Relaxed structures: P4/nmm LaOBr(001) on P63/mmc MoSe2(0001)

5 cells of LaOBr(001) on 9 of MoSe2(0001), with [110] along [1-100]; the film is strained by +1.7% and −2.2% in the plane and +0.8% along its normal. The learned potential PET-MAD placed the film on the substrate, for up to three pairs of terminations. DFT then relaxed up to 6 Å on each side of the interface, with the rest of the substrate held and the rest of the film rigid, and the same atoms of each slab alone.

The interface (30 Br, 30 La, 36 Mo, 30 O and 72 Se atoms), relaxed in r2SCAN+rVV10:
198
Lattice="0 5.733 0 -14.8948 -2.8665 0 0 0 60.48" pbc="T T F"
Se -13.235 -1.911 6.755
Se -14.89 0.955 6.755
Se -11.58 0.955 6.755
Se -8.27 0.955 6.755
Se -4.96 0.955 6.755
Se -1.65 0.955 6.755
Se -9.925 3.822 6.755
Se -6.615 3.822 6.755
Se -3.305 3.822 6.755
Mo -14.892 -0.956 8.409
Mo -11.582 -0.956 8.409
Mo -8.272 -0.956 8.409
Mo -13.237 1.91 8.409
Mo -9.927 1.91 8.409
Mo -6.617 1.91 8.409
Mo -3.307 1.91 8.409
Mo -4.962 4.777 8.409
Mo -1.652 4.777 8.409
Se -13.237 -1.913 10.058
Se -14.892 0.954 10.058
Se -11.582 0.954 10.058
Se -8.273 0.954 10.058
Se -4.963 0.954 10.058
Se -1.653 0.954 10.058
Se -9.928 3.821 10.058
Se -6.617 3.821 10.058
Se -3.308 3.82 10.058
Se -11.585 -0.955 13.343
Se -8.275 -0.956 13.343
Se -4.965 -0.956 13.343
Se -13.24 1.911 13.343
Se -9.93 1.911 13.343
Se -6.62 1.911 13.343
Se -3.31 1.911 13.343
Se 0 1.911 13.343
Se -1.655 4.777 13.343
Mo -13.24 -1.911 15.002
Mo -9.93 -1.911 15.002
Mo -11.585 0.955 15.002
Mo -8.275 0.955 15.002
Mo -4.965 0.955 15.002
Mo -1.655 0.955 15.002
Mo -6.62 3.822 15.002
Mo -3.31 3.822 15.002
Mo 0 3.822 15.002
Se -11.585 -0.955 16.662
Se -8.275 -0.956 16.662
Se -4.965 -0.956 16.662
Se -13.24 1.911 16.662
Se -9.93 1.911 16.662
Se -6.62 1.911 16.662
Se -3.31 1.911 16.662
Se 0 1.911 16.662
Se -1.655 4.777 16.662
Se -13.24 -1.911 19.906
Se -9.93 -1.911 19.906
Se -11.585 0.955 19.906
Se -8.275 0.955 19.906
Se -4.965 0.955 19.906
Se -1.655 0.955 19.906
Se -6.62 3.822 19.906
Se -3.31 3.822 19.906
Se 0 3.822 19.906
Mo -11.585 -0.955 21.565
Mo -8.275 -0.956 21.565
Mo -4.965 -0.956 21.565
Mo -13.24 1.911 21.565
Mo -9.93 1.911 21.565
Mo -6.62 1.911 21.565
Mo -3.31 1.911 21.565
Mo 0 1.911 21.565
Mo -1.655 4.777 21.565
Se -13.24 -1.911 23.225
Se -9.93 -1.911 23.225
Se -11.585 0.955 23.225
Se -8.275 0.955 23.225
Se -4.965 0.955 23.225
Se -1.655 0.955 23.225
Se -6.62 3.822 23.225
Se -3.31 3.822 23.225
Se 0 3.822 23.225
Se -14.889 -0.943 26.497
Se -11.581 -0.947 26.499
Se -8.27 -0.944 26.497
Se -4.959 -0.946 26.499
Se -13.232 1.921 26.498
Se -9.926 1.922 26.497
Se -6.614 1.922 26.497
Se -3.307 1.921 26.499
Se -1.65 4.79 26.497
Mo -13.236 -1.902 28.156
Mo -9.925 -1.901 28.154
Mo -14.888 0.969 28.152
Mo -11.579 0.963 28.157
Mo -8.27 0.97 28.152
Mo -4.961 0.964 28.157
Mo -1.651 0.969 28.153
Mo -6.615 3.833 28.154
Mo -3.303 3.831 28.156
Se -11.581 -0.953 29.81
Se -4.958 -0.953 29.81
Se -14.892 -0.937 29.808
Se -8.27 -0.935 29.806
Se -13.232 1.918 29.812
Se -9.924 1.922 29.811
Se -6.616 1.924 29.811
Se -3.308 1.917 29.811
Se -1.647 4.795 29.808
Br -14.303 -2.394 33.223
Br -11.324 0.494 33.225
Br -5.367 0.492 33.225
Br -8.346 3.33 33.222
Br -2.387 3.343 33.223
La -14.303 0.48 34.801
La -8.345 0.48 34.801
La -2.387 0.479 34.8
La -11.324 3.345 34.801
La -5.367 3.345 34.8
O -12.814 -0.954 36.001
O -9.835 -0.954 36
O -6.856 -0.954 35.999
O -12.814 1.913 36.004
O -9.835 1.912 36.004
O -6.856 1.913 36.003
O -3.877 1.913 36.002
O -0.898 1.912 36.001
O -3.877 4.779 36
O -0.898 4.779 36.001
La -14.304 -2.387 37.197
La -11.324 0.479 37.197
La -5.366 0.479 37.196
La -8.345 3.346 37.197
La -2.388 3.346 37.196
Br -14.303 0.479 38.705
Br -8.345 0.479 38.705
Br -2.388 0.479 38.705
Br -11.325 3.346 38.705
Br -5.367 3.346 38.705
Br -14.304 -2.386 40.754
Br -11.325 0.48 40.754
Br -5.367 0.48 40.754
Br -8.346 3.347 40.754
Br -2.388 3.347 40.754
La -14.305 0.481 42.26
La -8.347 0.481 42.26
La -2.389 0.481 42.26
La -11.326 3.347 42.26
La -5.368 3.347 42.26
O -12.816 -0.953 43.46
O -9.838 -0.952 43.457
O -6.858 -0.953 43.46
O -12.817 1.914 43.457
O -9.837 1.914 43.46
O -6.859 1.914 43.457
O -3.879 1.914 43.46
O -0.901 1.914 43.457
O -3.88 4.781 43.457
O -0.9 4.78 43.46
La -14.304 -2.384 44.657
La -11.325 0.483 44.657
La -5.367 0.483 44.657
La -8.346 3.349 44.657
La -2.388 3.349 44.657
Br -14.303 0.479 46.163
Br -8.345 0.479 46.163
Br -2.388 0.479 46.163
Br -11.325 3.346 46.163
Br -5.367 3.346 46.163
Br -14.304 -2.386 48.213
Br -11.325 0.48 48.213
Br -5.367 0.48 48.213
Br -8.346 3.347 48.213
Br -2.388 3.347 48.213
La -14.306 0.484 49.71
La -8.348 0.484 49.71
La -2.39 0.484 49.71
La -11.327 3.35 49.71
La -5.369 3.35 49.71
O -12.81 -0.952 50.917
O -9.834 -0.951 50.915
O -6.852 -0.952 50.917
O -12.813 1.916 50.915
O -9.831 1.915 50.917
O -6.855 1.916 50.915
O -3.873 1.915 50.917
O -0.897 1.916 50.915
O -3.876 4.782 50.915
O -0.894 4.781 50.917
La -14.302 -2.384 52.115
La -11.323 0.482 52.115
La -5.365 0.482 52.115
La -8.344 3.349 52.115
La -2.386 3.349 52.115
Br -14.303 0.48 53.713
Br -8.345 0.48 53.713
Br -2.387 0.48 53.713
Br -11.324 3.346 53.713
Br -5.366 3.346 53.713

The strained slab of P4/nmm LaOBr(001) alone (30 Br, 30 La and 30 O atoms), relaxed in r2SCAN+rVV10:
90
Lattice="0 5.733 0 -14.8948 -2.8665 0 0 0 33.6" pbc="T T F"
Br -14.304 -2.389 6.555
Br -11.324 0.478 6.555
Br -5.367 0.477 6.555
Br -8.345 3.344 6.555
Br -2.388 3.344 6.555
La -14.304 0.479 8.148
La -8.346 0.479 8.149
La -2.388 0.479 8.148
La -11.324 3.345 8.148
La -5.367 3.345 8.149
O -12.814 -0.955 9.345
O -9.835 -0.956 9.345
O -6.856 -0.956 9.345
O -12.814 1.911 9.345
O -9.835 1.911 9.345
O -6.856 1.911 9.345
O -3.877 1.91 9.345
O -0.898 1.911 9.345
O -3.877 4.777 9.345
O -0.898 4.777 9.345
La -14.304 -2.388 10.543
La -11.326 0.478 10.543
La -5.367 0.478 10.544
La -8.346 3.344 10.544
La -2.388 3.344 10.543
Br -14.304 0.477 12.048
Br -8.346 0.477 12.048
Br -2.388 0.477 12.048
Br -11.325 3.344 12.048
Br -5.367 3.344 12.048
Br -14.305 -2.388 14.097
Br -11.325 0.478 14.097
Br -5.368 0.478 14.097
Br -8.347 3.345 14.097
Br -2.389 3.345 14.097
La -14.306 0.479 15.603
La -8.348 0.479 15.603
La -2.39 0.479 15.603
La -11.327 3.345 15.603
La -5.369 3.345 15.603
O -12.817 -0.955 16.803
O -9.839 -0.954 16.8
O -6.859 -0.955 16.803
O -12.818 1.912 16.8
O -9.838 1.912 16.803
O -6.86 1.912 16.8
O -3.88 1.912 16.803
O -0.902 1.912 16.8
O -3.881 4.779 16.8
O -0.901 4.778 16.803
La -14.305 -2.386 18.001
La -11.326 0.48 18.001
La -5.368 0.48 18.001
La -8.347 3.347 18.001
La -2.389 3.347 18.001
Br -14.304 0.477 19.507
Br -8.346 0.477 19.507
Br -2.388 0.477 19.507
Br -11.325 3.344 19.507
Br -5.367 3.344 19.507
Br -14.305 -2.388 21.556
Br -11.325 0.478 21.556
Br -5.368 0.478 21.556
Br -8.347 3.345 21.556
Br -2.389 3.345 21.556
La -14.307 0.481 23.054
La -8.349 0.481 23.054
La -2.391 0.481 23.054
La -11.328 3.348 23.054
La -5.37 3.348 23.054
O -12.811 -0.954 24.26
O -9.835 -0.953 24.259
O -6.853 -0.954 24.26
O -12.814 1.914 24.259
O -9.832 1.912 24.26
O -6.856 1.914 24.259
O -3.874 1.912 24.26
O -0.898 1.914 24.259
O -3.877 4.78 24.259
O -0.895 4.779 24.26
La -14.303 -2.386 25.459
La -11.324 0.48 25.459
La -5.366 0.48 25.459
La -8.345 3.347 25.459
La -2.387 3.347 25.459
Br -14.304 0.478 27.056
Br -8.346 0.478 27.056
Br -2.388 0.478 27.056
Br -11.325 3.344 27.056
Br -5.367 3.344 27.056
